Relaxed structures from a DFT study of interstitial H in amorphous In-Ga-Zn oxide (In:Ga:Zn = 1:3:2)

They can include metastable forms and reference structures, such as a clean host or a free molecule. Learned potentials proposed many of the starting structures, and made any amorphous part.

A periodic cell (Ga36HIn12O96Zn24, charge +1), relaxed in r2SCAN:
169
Lattice="12.808 0 0 0 12.808 0 0 0 12.808" pbc="T T T"
Ga 4.891 7.841 0.026
O 0.526 2.833 0.213
O 1.559 9.734 0.234
Ga 1.854 7.92 0.307
Ga 4.85 4.766 0.371
O 7.738 12.556 0.477
O 10.578 1.657 0.581
O 7.872 2.297 0.844
O 9.971 4.559 0.816
O 10.353 7.848 0.786
O 4.802 9.548 0.77
In 1.678 1.02 0.883
Ga 8.136 10.857 0.883
O 5.115 0.371 1.115
O 5.113 6.425 1.21
O 2.67 11.997 1.409
O 12.12 10.692 1.463
In 10.966 12.475 1.539
Ga 6.822 0.928 1.552
O 5.495 3.544 1.601
O 7.941 7.082 1.653
Ga 10.084 2.976 1.806
Zn 9.649 6.181 1.825
Ga 0.531 3.609 1.981
O 2.46 7.719 2.043
O 2.176 2.678 2.139
O 9.523 10.917 2.108
O 0.171 0.311 2.271
In 10.908 9.217 2.316
O 7.086 10.314 2.29
Zn 1 11.258 2.261
Ga 6.427 6.702 2.537
Ga 4.105 12.441 2.481
Ga 5.396 9.614 2.587
O 0.771 5.24 2.72
O 11.728 3.082 2.824
O 12.44 7.998 2.919
In 3.98 3.074 2.997
Zn 7.039 3.506 3.038
Zn 2.505 6.029 3.13
O 10.269 0.693 3.24
O 8.935 3.025 3.304
Ga 1.365 8.476 3.327
O 6.994 0.914 3.371
O 5.715 8.066 3.504
O 4.51 10.961 3.456
O 3.834 0.992 3.719
O 10.098 5.914 3.669
Ga 8.336 10.453 3.725
O 3.962 5.03 3.758
O 1.421 10.215 3.819
O 6.942 5.459 3.854
O 9.618 9.129 3.954
Ga 8.698 1.096 4.106
In 12.198 1.128 4.068
In 12.286 6.29 4.148
O 5.608 3.083 4.437
Zn 10.609 3.804 4.501
O 1.651 7.194 4.646
Ga 8.579 5.808 4.786
O 1.131 1.973 4.907
O 8.75 11.971 4.914
Zn 5.559 1.242 5.039
O 12.156 11.984 5.013
O 7.11 9.986 5.111
Ga 2.614 1.034 5.208
Ga 5.223 4.873 5.152
Ga 0.842 11.023 5.402
Zn 6.132 8.365 5.542
O 12.058 4.82 5.561
Ga 9.82 8.465 5.637
O 4.216 8.901 5.61
In 4.174 10.901 5.628
O 2.383 12.047 5.619
O 11.303 2.233 5.67
O 11.485 7.71 5.655
O 9.233 4.468 5.834
O 8.411 1.613 5.897
O 8.367 7.319 5.878
Zn 10.533 11.631 5.928
O 5.706 12.354 5.943
Zn 0.333 3.311 6.117
Ga 7.326 11.523 6.105
In 2.952 7.421 6.319
O 3.902 1.494 6.428
O 6.527 4.691 6.469
O 4.246 5.802 6.517
Zn 7.804 3.329 6.638
O 9.899 9.965 6.736
O 0.647 9.896 6.812
Ga 10.035 1.676 6.852
Ga 12.607 8.252 6.946
Zn 10.65 4.895 7.176
O 1.823 3.756 7.277
O 1.125 7.063 7.423
O 10.518 0.058 7.542
O 6.402 7.899 7.477
Ga 3.889 0.297 7.816
Ga 8.069 7.085 7.89
O 3.978 11.248 7.919
O 7.543 11.217 7.916
O 9.878 6.468 7.997
O 9.609 2.967 8.093
Zn 0.948 5.262 8.109
In 5.437 4.995 8.201
O 12.101 4.227 8.277
O 3.384 8.349 8.261
Ga 9.053 10.247 8.352
O 11.885 8.651 8.608
O 2.409 0.946 8.725
Ga 2.414 2.805 8.68
O 6.871 3.049 8.699
Ga 5.105 7.983 8.759
Zn 0.177 10.28 8.82
O 5.226 0.546 9.055
O 4.133 3.454 9.123
O 7.306 5.842 9.062
O 8.832 8.567 9.101
Zn 5.982 11.48 9.07
Ga 10.506 7.625 9.261
Zn 1.735 7.804 9.279
Ga 11.123 12.732 9.282
Ga 3.402 10.169 9.38
O 0.007 12.051 9.438
Ga 8.49 2.682 9.477
Ga 5.478 2.27 9.61
O 10.005 11.191 9.647
O 4.876 6.394 9.741
O 5.191 9.562 9.748
Ga 12.105 3.195 9.75
O 1.703 9.639 9.836
O 1.549 5.982 9.932
H 7.787 0.272 9.977
O 8.554 0.86 10.074
O 1.157 2.922 10.115
O 11.327 1.552 10.224
In 1.683 0.096 10.497
Zn 3.306 5.926 10.832
Ga 6.902 6.187 10.827
O 11.132 6.891 10.797
O 3.349 11.505 10.976
O 6.359 11.664 11.009
Zn 0.005 5.742 11.068
O 8.809 3.268 11.188
O 11.538 4.264 11.173
Zn 6.493 9.792 11.272
O 5.91 1.938 11.351
Ga 10.009 10.607 11.397
O 8.639 6.178 11.578
O 11.559 9.647 11.569
In 4.852 0.176 11.731
Zn 2.152 3.185 11.816
O 6.084 4.845 11.794
Ga 9.834 4.771 11.77
O 6.441 7.863 11.754
O 2.912 1.301 11.893
O 3.301 7.592 11.977
Zn 12.048 1.654 12.097
In 8.962 1.06 12.153
Ga 11.593 7.935 12.239
O 8.475 9.787 12.187
O 0.427 12.765 12.208
Zn 7.019 3.278 12.264
O 3.247 4.648 12.317
O 10.275 12.159 12.293
Zn 0.087 10.813 12.387
O 0.359 7.043 12.542
Zn 8.412 7.771 12.726
Zn 3.224 10.594 12.773

A periodic cell (Ga36HIn12O96Zn24, charge +1), relaxed in HSE06:
169
Lattice="12.808 0 0 0 12.808 0 0 0 12.808" pbc="T T T"
Ga 4.9 7.842 0.026
O 0.521 2.824 0.224
O 1.562 9.733 0.231
Ga 1.851 7.922 0.311
Ga 4.856 4.777 0.367
O 7.739 12.536 0.496
O 10.574 1.652 0.598
O 7.831 2.276 0.822
O 9.973 4.551 0.828
O 10.354 7.853 0.797
O 4.808 9.545 0.77
In 1.662 1.015 0.884
Ga 8.15 10.847 0.896
O 5.115 0.354 1.103
O 5.129 6.43 1.208
O 2.66 12.005 1.408
O 12.115 10.686 1.48
Ga 6.814 0.909 1.553
O 5.481 3.553 1.595
In 10.965 12.464 1.562
O 7.941 7.073 1.656
Ga 10.109 2.979 1.82
Zn 9.647 6.175 1.837
Ga 0.534 3.599 1.991
O 2.433 7.708 2.047
O 2.175 2.668 2.134
O 9.532 10.904 2.118
O 0.161 0.308 2.27
In 10.912 9.21 2.322
O 7.102 10.296 2.296
Zn 1 11.258 2.264
Ga 6.431 6.703 2.546
Ga 4.099 12.438 2.469
Ga 5.405 9.617 2.582
O 0.754 5.227 2.734
O 11.736 3.072 2.833
O 12.422 7.986 2.945
In 3.978 3.072 2.977
Zn 7.033 3.499 3.039
Zn 2.485 6.022 3.145
O 10.272 0.684 3.249
O 8.937 3.014 3.292
Ga 1.348 8.462 3.332
O 7.001 0.918 3.366
O 4.516 10.964 3.44
O 5.713 8.069 3.497
O 3.827 0.991 3.697
O 10.088 5.891 3.684
Ga 8.346 10.44 3.731
O 3.939 5.006 3.76
O 1.399 10.2 3.813
O 6.94 5.46 3.865
O 9.636 9.129 3.961
Ga 8.7 1.097 4.106
In 12.195 1.124 4.07
In 12.273 6.279 4.155
O 5.591 3.074 4.414
Zn 10.593 3.794 4.523
O 1.651 7.195 4.652
Ga 8.575 5.797 4.804
O 1.126 1.961 4.896
O 8.746 11.964 4.909
Zn 5.545 1.232 5.022
O 12.16 11.989 5.011
Ga 5.204 4.853 5.144
O 7.131 9.973 5.115
Ga 2.608 1.024 5.181
Ga 0.837 11.021 5.387
Zn 6.115 8.378 5.543
O 12.05 4.815 5.561
Ga 9.826 8.461 5.641
O 4.205 8.925 5.602
In 4.168 10.915 5.612
O 2.38 12.038 5.584
O 11.307 2.225 5.667
O 11.484 7.695 5.67
O 8.428 1.614 5.894
O 9.214 4.459 5.862
O 8.386 7.31 5.89
Zn 10.533 11.632 5.922
O 5.709 12.334 5.915
Zn 0.346 3.314 6.099
Ga 7.328 11.514 6.096
In 2.958 7.44 6.307
O 3.885 1.47 6.405
O 6.473 4.631 6.479
O 4.251 5.835 6.489
Zn 7.8 3.316 6.696
O 9.912 9.964 6.734
Ga 10.044 1.67 6.849
O 0.637 9.9 6.795
Ga 12.615 8.253 6.94
Zn 10.647 4.901 7.19
O 1.815 3.758 7.284
O 1.142 7.075 7.41
O 10.536 0.058 7.541
O 6.402 7.901 7.474
Ga 3.87 0.303 7.809
Ga 8.071 7.104 7.901
O 7.56 11.221 7.903
O 3.954 11.263 7.899
O 9.866 6.469 8.019
O 9.64 2.927 8.121
Zn 0.951 5.274 8.113
In 5.406 5.033 8.184
O 3.397 8.375 8.241
O 12.1 4.254 8.298
Ga 9.074 10.268 8.346
O 11.898 8.653 8.598
Ga 2.419 2.821 8.686
O 6.928 3.026 8.701
O 2.425 0.965 8.755
Ga 5.107 7.994 8.755
Zn 0.202 10.288 8.796
O 5.247 0.556 8.989
O 4.158 3.453 9.069
O 7.271 5.873 9.063
O 8.848 8.588 9.088
Zn 6 11.509 9.056
Ga 10.514 7.64 9.252
Zn 1.749 7.82 9.255
Ga 11.156 12.739 9.272
Ga 3.416 10.178 9.352
O 0.035 12.059 9.426
Ga 8.523 2.636 9.499
Ga 5.497 2.269 9.555
O 4.835 6.405 9.711
O 5.202 9.579 9.729
O 10.025 11.205 9.651
Ga 12.116 3.213 9.76
O 1.725 9.656 9.819
O 1.539 6.011 9.932
H 7.755 0.266 10.078
O 8.535 0.838 10.144
O 1.171 2.969 10.114
O 11.358 1.555 10.217
In 1.698 0.083 10.506
Zn 3.291 5.937 10.841
Ga 6.924 6.184 10.838
O 11.132 6.925 10.793
O 3.361 11.519 10.977
O 6.351 11.688 10.997
Zn 12.798 5.772 11.063
O 8.812 3.259 11.199
O 11.532 4.281 11.172
O 5.861 1.946 11.309
Zn 6.5 9.808 11.254
Ga 10.008 10.624 11.401
O 8.652 6.17 11.585
O 11.544 9.658 11.588
In 4.845 0.189 11.729
O 6.44 7.865 11.742
Zn 2.153 3.177 11.833
Ga 9.83 4.751 11.786
O 6.092 4.857 11.798
O 2.897 1.291 11.907
O 3.305 7.591 11.997
Zn 12.043 1.635 12.106
In 8.96 1.05 12.2
Zn 6.995 3.253 12.225
Ga 11.584 7.946 12.244
O 8.474 9.797 12.187
O 0.432 12.759 12.202
O 3.259 4.644 12.312
O 10.271 12.156 12.327
Zn 0.08 10.809 12.405
O 0.349 7.061 12.549
Zn 8.412 7.767 12.732
Zn 3.223 10.593 12.77

A periodic cell (Ga36HIn12O96Zn24, charge +1), relaxed in r2SCAN:
169
Lattice="12.808 0 0 0 12.808 0 0 0 12.808" pbc="T T T"
O 0.504 2.83 0.189
O 1.52 9.684 0.219
Ga 1.842 7.876 0.277
Zn 3.196 10.532 0.285
Ga 4.842 4.75 0.36
O 7.769 12.578 0.526
O 10.511 1.636 0.553
O 9.962 4.56 0.792
O 10.335 7.847 0.766
O 4.786 9.482 0.829
In 1.647 1.017 0.886
O 7.879 2.32 0.864
Ga 8.094 10.844 0.861
O 5.124 0.408 1.195
O 5.107 6.417 1.191
O 12.09 10.709 1.469
O 2.625 12.021 1.524
In 10.893 12.476 1.527
Ga 6.855 0.948 1.595
O 5.471 3.539 1.604
O 7.917 7.089 1.611
Ga 10.009 2.962 1.768
Zn 9.624 6.182 1.798
Ga 0.487 3.593 1.964
O 2.438 7.693 2.017
O 2.142 2.671 2.142
O 9.489 10.905 2.094
O 0.11 0.338 2.247
In 10.867 9.22 2.301
O 7.068 10.324 2.299
Zn 0.907 11.315 2.356
Ga 6.419 6.695 2.517
Ga 4.093 12.483 2.543
Ga 5.41 9.58 2.612
O 0.736 5.227 2.684
O 11.678 3.069 2.793
O 12.391 7.974 2.874
In 3.952 3.086 2.996
Zn 7.024 3.51 3.024
Zn 2.477 5.997 3.08
O 10.237 0.674 3.253
O 8.912 3.02 3.306
Ga 1.315 8.445 3.275
O 6.979 0.903 3.411
O 4.517 10.956 3.43
O 5.742 8.044 3.53
O 3.949 5.042 3.746
O 10.064 5.93 3.65
Ga 8.301 10.469 3.744
O 3.84 1.034 3.761
O 6.935 5.454 3.834
O 1.374 10.165 3.807
O 9.578 9.134 3.949
Ga 8.683 1.095 4.134
In 12.17 1.128 4.061
In 12.252 6.271 4.117
O 5.602 3.095 4.433
Zn 10.587 3.791 4.472
O 1.601 7.154 4.593
Ga 8.56 5.805 4.786
O 1.107 1.97 4.907
O 8.716 11.968 4.94
O 12.131 11.966 4.982
Zn 5.552 1.265 5.058
Ga 5.248 4.867 5.127
O 7.056 10.018 5.143
Ga 2.597 1.053 5.245
Ga 0.819 11.011 5.383
O 2.349 12.048 5.435
O 12.044 4.806 5.541
In 4.133 10.879 5.531
O 11.491 7.705 5.628
Zn 6.106 8.374 5.579
Ga 9.824 8.45 5.615
O 4.176 8.864 5.575
O 11.276 2.223 5.66
O 9.245 4.47 5.817
O 8.388 1.612 5.919
O 8.357 7.323 5.882
Zn 10.508 11.633 5.909
O 5.655 12.379 6
Zn 0.294 3.291 6.115
In 2.943 7.311 6.21
Ga 7.285 11.545 6.161
O 6.574 4.724 6.445
O 3.883 1.502 6.472
O 4.248 5.729 6.495
Zn 7.836 3.35 6.671
O 9.952 9.938 6.721
O 0.657 9.885 6.8
Ga 10.022 1.666 6.857
Ga 12.616 8.237 6.922
Zn 10.659 4.884 7.162
O 1.817 3.69 7.262
O 1.112 7.009 7.375
O 10.52 0.049 7.533
O 6.403 7.93 7.515
O 3.775 11.208 7.652
Ga 4.101 0.205 7.777
Ga 8.082 7.094 7.881
O 9.897 6.46 7.979
O 7.659 11.305 7.951
O 9.585 2.972 8.079
Zn 0.963 5.211 8.08
O 3.395 8.145 8.146
O 12.114 4.171 8.25
In 5.471 4.952 8.183
Ga 9.103 10.232 8.324
Ga 2.479 2.703 8.599
O 11.945 8.613 8.618
O 6.862 3.096 8.725
O 2.613 0.858 8.76
Ga 5.118 7.901 8.813
Ga 3.351 9.914 8.827
Zn 0.166 10.306 8.803
O 5.386 0.553 9.024
O 4.125 3.445 9.116
O 7.307 5.869 9.051
O 8.862 8.56 9.08
Ga 10.528 7.609 9.246
Zn 1.655 7.751 9.246
Ga 11.078 12.725 9.289
O 12.805 12.083 9.4
Ga 8.49 2.602 9.478
Zn 7.032 12.373 9.49
Ga 5.475 2.286 9.624
O 10.037 11.152 9.648
Ga 12.109 3.148 9.727
O 4.87 6.31 9.74
O 1.766 9.632 9.68
O 4.92 9.47 9.801
O 1.528 5.932 9.912
O 8.463 0.827 10.026
O 1.162 2.714 10.07
O 11.311 1.533 10.23
In 1.581 0.276 10.453
Zn 3.292 5.885 10.813
Ga 6.913 6.17 10.821
O 11.127 6.869 10.79
H 3.981 10.909 10.851
O 11.542 4.229 11.141
Zn 12.795 5.712 11.06
Zn 6.379 9.789 11.106
O 8.8 3.28 11.172
O 6.317 11.653 11.157
O 5.875 1.981 11.379
Ga 10.018 10.573 11.404
O 3.424 11.531 11.354
O 8.642 6.185 11.567
O 11.58 9.629 11.569
Ga 9.833 4.766 11.742
O 6.416 7.879 11.685
Zn 2.138 3.168 11.796
O 6.094 4.847 11.805
In 4.869 0.249 11.876
O 2.897 1.303 11.922
O 3.29 7.535 11.968
In 8.923 1.014 12.056
Zn 11.997 1.659 12.115
Ga 11.59 7.915 12.237
O 8.466 9.786 12.17
O 0.424 12.766 12.191
Zn 7.057 3.294 12.263
O 3.238 4.617 12.302
O 10.277 12.143 12.266
Zn 0.083 10.823 12.413
O 0.345 6.999 12.527
Zn 8.397 7.795 12.691
Ga 4.886 7.821 12.797

A periodic cell (Ga36HIn12O96Zn24, charge +1), relaxed in HSE06:
169
Lattice="12.808 0 0 0 12.808 0 0 0 12.808" pbc="T T T"
Ga 4.892 7.817 -0.001
O 0.496 2.82 0.202
O 1.522 9.687 0.229
Ga 1.839 7.881 0.284
Zn 3.2 10.529 0.272
Ga 4.852 4.758 0.361
O 7.748 12.545 0.53
O 10.495 1.628 0.568
O 7.843 2.281 0.819
O 9.966 4.553 0.804
O 10.343 7.855 0.779
O 4.787 9.473 0.837
In 1.629 1.006 0.89
Ga 8.107 10.829 0.878
O 5.116 0.399 1.191
O 5.124 6.416 1.197
O 12.081 10.706 1.476
O 2.618 12.023 1.521
In 10.89 12.467 1.543
Ga 6.846 0.926 1.589
O 5.463 3.544 1.603
O 7.923 7.083 1.622
Ga 10.036 2.963 1.779
Zn 9.63 6.18 1.807
Ga 0.492 3.582 1.975
O 2.414 7.681 2.023
O 2.146 2.663 2.129
O 9.496 10.897 2.104
O 0.101 0.332 2.247
In 10.875 9.217 2.308
O 7.084 10.299 2.31
Zn 0.909 11.304 2.344
Ga 6.428 6.696 2.529
Ga 4.085 12.475 2.535
Ga 5.416 9.58 2.613
O 0.721 5.213 2.702
O 11.686 3.057 2.8
O 12.379 7.967 2.902
In 3.953 3.079 2.979
Zn 7.016 3.506 3.035
Zn 2.461 5.99 3.096
O 10.24 0.665 3.261
O 8.91 3.009 3.286
Ga 1.304 8.432 3.284
O 6.985 0.912 3.4
O 4.522 10.957 3.423
O 5.74 8.044 3.527
O 3.829 1.031 3.741
O 10.066 5.911 3.66
O 3.928 5.014 3.751
O 6.939 5.453 3.843
O 1.351 10.154 3.801
Ga 8.31 10.454 3.754
O 9.601 9.138 3.957
Ga 8.683 1.094 4.127
In 12.166 1.119 4.062
In 12.246 6.265 4.128
O 5.585 3.085 4.42
Zn 10.581 3.786 4.485
O 1.606 7.154 4.602
Ga 8.563 5.802 4.795
O 1.103 1.953 4.893
O 8.711 11.963 4.934
Zn 5.539 1.251 5.042
O 12.136 11.973 4.988
Ga 5.226 4.844 5.13
Ga 2.592 1.038 5.221
O 7.083 10.001 5.155
Ga 0.816 11.009 5.369
O 2.349 12.037 5.413
O 12.042 4.804 5.544
In 4.13 10.887 5.524
O 11.493 7.695 5.643
Zn 6.091 8.385 5.58
Ga 9.833 8.45 5.621
O 4.165 8.882 5.568
O 11.281 2.217 5.656
O 9.237 4.467 5.828
O 8.404 1.615 5.907
O 8.382 7.314 5.891
Zn 10.506 11.636 5.904
O 5.661 12.355 5.964
Zn 0.305 3.288 6.092
In 2.952 7.323 6.205
Ga 7.288 11.535 6.155
O 3.87 1.475 6.449
O 6.535 4.676 6.452
O 4.252 5.75 6.482
Zn 7.842 3.346 6.701
O 9.964 9.94 6.72
O 0.65 9.891 6.784
Ga 10.026 1.666 6.85
Ga 12.624 8.242 6.92
Zn 10.657 4.891 7.171
O 1.799 3.687 7.272
O 1.123 7.018 7.364
O 10.529 0.057 7.532
O 6.404 7.926 7.509
O 3.765 11.217 7.643
Ga 4.084 0.208 7.773
Ga 8.088 7.114 7.889
O 7.678 11.316 7.941
O 9.891 6.464 7.997
O 9.584 2.949 8.085
Zn 0.956 5.22 8.082
O 3.406 8.162 8.128
In 5.466 4.969 8.18
O 12.107 4.191 8.277
Ga 9.122 10.252 8.319
Ga 2.482 2.715 8.602
O 11.953 8.624 8.607
O 6.887 3.114 8.748
O 2.628 0.876 8.783
Ga 5.12 7.894 8.805
Ga 3.372 9.92 8.823
Zn 0.202 10.321 8.778
O 5.42 0.576 8.945
O 4.138 3.444 9.073
O 7.285 5.908 9.059
O 8.877 8.581 9.066
Ga 10.537 7.628 9.236
Zn 1.67 7.76 9.221
Ga 11.098 12.733 9.279
O 0.015 12.101 9.385
Ga 8.503 2.593 9.494
Zn 7.028 12.382 9.48
Ga 5.48 2.285 9.584
Ga 12.115 3.163 9.744
O 4.84 6.307 9.715
O 1.785 9.638 9.665
O 10.045 11.171 9.654
O 4.934 9.466 9.784
O 1.521 5.949 9.912
O 8.449 0.834 10.067
O 1.168 2.718 10.077
O 11.334 1.536 10.225
In 1.552 0.327 10.451
Zn 3.283 5.893 10.821
Ga 6.936 6.172 10.837
O 11.13 6.907 10.784
H 4.026 10.927 10.857
O 11.539 4.25 11.145
Zn 12.782 5.749 11.055
Zn 6.378 9.794 11.096
O 6.288 11.662 11.134
O 8.8 3.286 11.177
O 5.816 1.984 11.347
Ga 10.014 10.591 11.409
O 3.452 11.526 11.36
O 8.657 6.183 11.58
O 11.566 9.644 11.582
O 6.414 7.875 11.688
Zn 2.142 3.159 11.83
Ga 9.829 4.751 11.76
O 6.103 4.859 11.811
In 4.858 0.255 11.885
O 2.875 1.29 11.935
O 3.292 7.531 11.991
In 8.903 0.998 12.088
Zn 11.98 1.642 12.131
Zn 7.031 3.268 12.221
Ga 11.582 7.932 12.239
O 8.47 9.791 12.175
O 0.418 12.767 12.186
O 3.254 4.612 12.301
O 10.265 12.146 12.292
Zn 0.081 10.82 12.421
O 0.336 7.022 12.533
Zn 8.401 7.795 12.703

A periodic cell (Ga36HIn12O96Zn24, charge -1), relaxed in r2SCAN:
169
Lattice="12.808 0 0 0 12.808 0 0 0 12.808" pbc="T T T"
Zn 3.357 10.752 0.106
O 0.488 2.835 0.199
Ga 1.928 7.972 0.249
O 1.712 9.798 0.153
H 4.71 11.753 0.215
Ga 4.845 4.838 0.32
O 10.492 1.615 0.537
O 7.498 12.542 0.507
O 9.959 4.521 0.832
O 10.36 7.825 0.78
In 1.664 1.01 0.873
O 7.895 2.253 0.943
O 4.781 9.42 0.875
Ga 8.068 10.866 0.862
O 5.13 6.464 1.169
O 5.638 3.698 1.524
O 12.131 10.684 1.472
In 10.934 12.473 1.525
O 4.938 0.983 1.602
O 7.941 7.043 1.619
O 2.599 12.06 1.601
Ga 6.768 0.948 1.683
Ga 10.031 2.905 1.8
Zn 9.654 6.161 1.813
Ga 0.512 3.571 1.975
O 2.422 7.675 2.008
O 2.162 2.647 2.14
O 9.485 10.93 2.087
O 0.099 0.341 2.263
In 10.879 9.222 2.295
O 7.076 10.275 2.305
Zn 0.94 11.319 2.378
Ga 6.422 6.702 2.513
Ga 5.376 9.597 2.636
Ga 4.06 12.522 2.63
O 0.724 5.219 2.68
In 4.109 2.874 2.791
O 11.7 3.052 2.813
O 12.398 7.985 2.908
Zn 7.089 3.572 3.004
Zn 2.498 5.936 3.062
O 10.249 0.697 3.237
O 8.935 3.016 3.341
Ga 1.339 8.433 3.287
O 7.036 0.748 3.477
O 5.745 8.041 3.535
O 4.537 10.991 3.496
O 3.942 4.871 3.625
O 10.071 5.915 3.669
Ga 8.313 10.461 3.727
O 6.936 5.465 3.844
O 1.377 10.156 3.839
O 3.756 1.008 3.929
O 9.589 9.121 3.929
In 12.176 1.134 4.082
In 12.274 6.266 4.132
Ga 8.706 1.06 4.162
O 5.665 3.017 4.329
Zn 10.569 3.79 4.494
O 1.631 7.114 4.575
Ga 8.556 5.808 4.786
O 8.774 11.939 4.942
O 1.065 1.94 5.03
O 12.132 11.962 4.979
Zn 5.535 1.226 5.075
Ga 5.176 4.767 5.053
O 7.116 9.98 5.146
Ga 2.582 1.069 5.384
Ga 0.816 11.008 5.408
O 12.015 4.802 5.546
Zn 6.071 8.377 5.549
O 4.152 8.892 5.513
O 11.471 7.688 5.632
Ga 9.814 8.45 5.603
O 2.326 12.047 5.588
O 11.237 2.223 5.672
In 4.11 10.894 5.687
O 9.2 4.476 5.845
O 8.359 7.317 5.885
Zn 10.532 11.623 5.935
O 8.393 1.576 5.95
O 5.681 12.346 6.021
Ga 7.311 11.531 6.118
Zn 0.27 3.308 6.174
In 2.927 7.349 6.224
O 6.457 4.563 6.416
O 4.229 5.732 6.393
O 3.928 1.495 6.566
Zn 7.815 3.312 6.689
O 9.96 9.924 6.721
O 0.588 9.887 6.81
Ga 10.015 1.664 6.896
Ga 12.559 8.245 6.952
Zn 10.621 4.892 7.177
O 1.83 3.752 7.271
O 1.052 7.015 7.361
O 6.368 7.919 7.48
O 10.541 0.05 7.555
O 3.794 11.219 7.844
Ga 4.011 0.231 7.917
Ga 8.053 7.116 7.875
O 7.719 11.331 7.896
O 9.874 6.474 7.997
O 9.549 2.982 8.098
In 5.416 4.968 8.136
Zn 0.93 5.241 8.1
O 3.353 8.168 8.102
O 12.091 4.153 8.224
Ga 9.128 10.238 8.329
O 11.843 8.671 8.607
O 2.479 0.944 8.745
Ga 2.439 2.782 8.654
Ga 5.025 7.94 8.743
O 6.846 3.085 8.782
Zn 0.204 10.278 8.821
O 7.305 5.843 9.001
O 8.816 8.576 9.092
O 5.314 0.589 9.175
O 4.108 3.485 9.169
Zn 1.773 7.762 9.192
Ga 10.493 7.622 9.267
Ga 11.09 12.733 9.314
Ga 3.403 10.276 9.421
O 12.79 12.052 9.432
Zn 7.095 12.437 9.366
Ga 8.479 2.624 9.528
Ga 5.459 2.356 9.736
O 4.858 6.314 9.684
O 10.029 11.159 9.673
Ga 12.117 3.193 9.752
O 1.724 9.568 9.752
O 1.526 5.955 9.905
O 4.954 9.36 9.894
O 8.508 0.842 10.029
O 1.157 2.911 10.09
O 11.346 1.556 10.225
In 1.627 0.148 10.478
Zn 3.297 5.877 10.782
Ga 6.923 6.137 10.777
O 11.144 6.929 10.801
O 3.246 11.584 10.795
Zn 6.5 9.732 11.009
O 6.522 11.581 10.965
O 11.518 4.292 11.137
Zn -0.001 5.773 11.068
O 8.749 3.253 11.245
Ga 9.995 10.574 11.425
O 5.867 1.897 11.46
O 8.655 6.154 11.547
In 4.878 0.035 11.573
O 11.582 9.679 11.616
O 6.078 4.808 11.729
O 6.483 7.831 11.673
Zn 2.147 3.155 11.811
Ga 9.804 4.716 11.787
O 2.865 1.294 11.892
O 3.338 7.517 11.943
In 8.795 0.985 12.112
Zn 11.993 1.652 12.118
Ga 11.612 7.956 12.249
O 8.484 9.747 12.215
O 0.375 12.764 12.219
O 3.235 4.629 12.304
O 10.118 12.121 12.344
Zn 6.953 3.255 12.415
Zn 0.163 10.805 12.419
O 0.402 7.105 12.511
Zn 8.396 7.755 12.696
Ga 4.934 7.857 12.756
